Relaxed structures: Fm-3m HfC(100) on I41md TaP(001)

1 cell of HfC(100) on 1 of TaP(001), with [01-1] along [010]; the film is strained by +1.3% and +1.3% in the plane and −0.2% along its normal. The learned potential PET-MAD placed the film on the substrate, for up to three pairs of terminations. DFT then relaxed up to 6 Å on each side of the interface, with the rest of the substrate held and the rest of the film rigid, and the same atoms of each slab alone.

The interface (5 C, 5 Hf, 5 P and 5 Ta atoms), relaxed in r2SCAN+rVV10:
20
Lattice="3.3177 0 0 0 3.3177 0 0 0 38.4" pbc="T T F"
P 1.663 1.647 7.482
Ta 0.007 3.304 8.397
P 0.003 1.648 10.336
Ta 1.66 3.307 11.303
P 0 0 13.178
Ta 1.659 1.659 14.121
P 1.657 0 16.012
Ta 3.316 1.659 16.938
P 1.657 1.661 18.867
Ta 3.315 0.002 19.718
C 3.314 0.002 21.847
Hf 1.656 1.661 21.887
Hf 3.314 0.002 24.137
C 1.655 1.661 24.124
C 3.314 0.002 26.435
Hf 1.655 1.661 26.435
Hf 3.315 0.003 28.706
C 1.653 1.658 28.756
Hf 1.655 1.661 30.952
C 3.313 3.316 31.028

The strained slab of Fm-3m HfC(100) alone (5 C and 5 Hf atoms), relaxed in r2SCAN+rVV10:
10
Lattice="3.3177 0 0 0 3.3177 0 0 0 22.4" pbc="T T F"
C 3.309 0.002 6.604
Hf 1.651 1.664 6.671
Hf 3.31 0.004 8.904
C 1.651 1.663 8.885
C 3.31 0.005 11.2
Hf 1.651 1.663 11.2
Hf 3.311 0.006 13.472
C 1.649 1.661 13.522
Hf 1.651 1.663 15.718
C 3.308 0.001 15.794
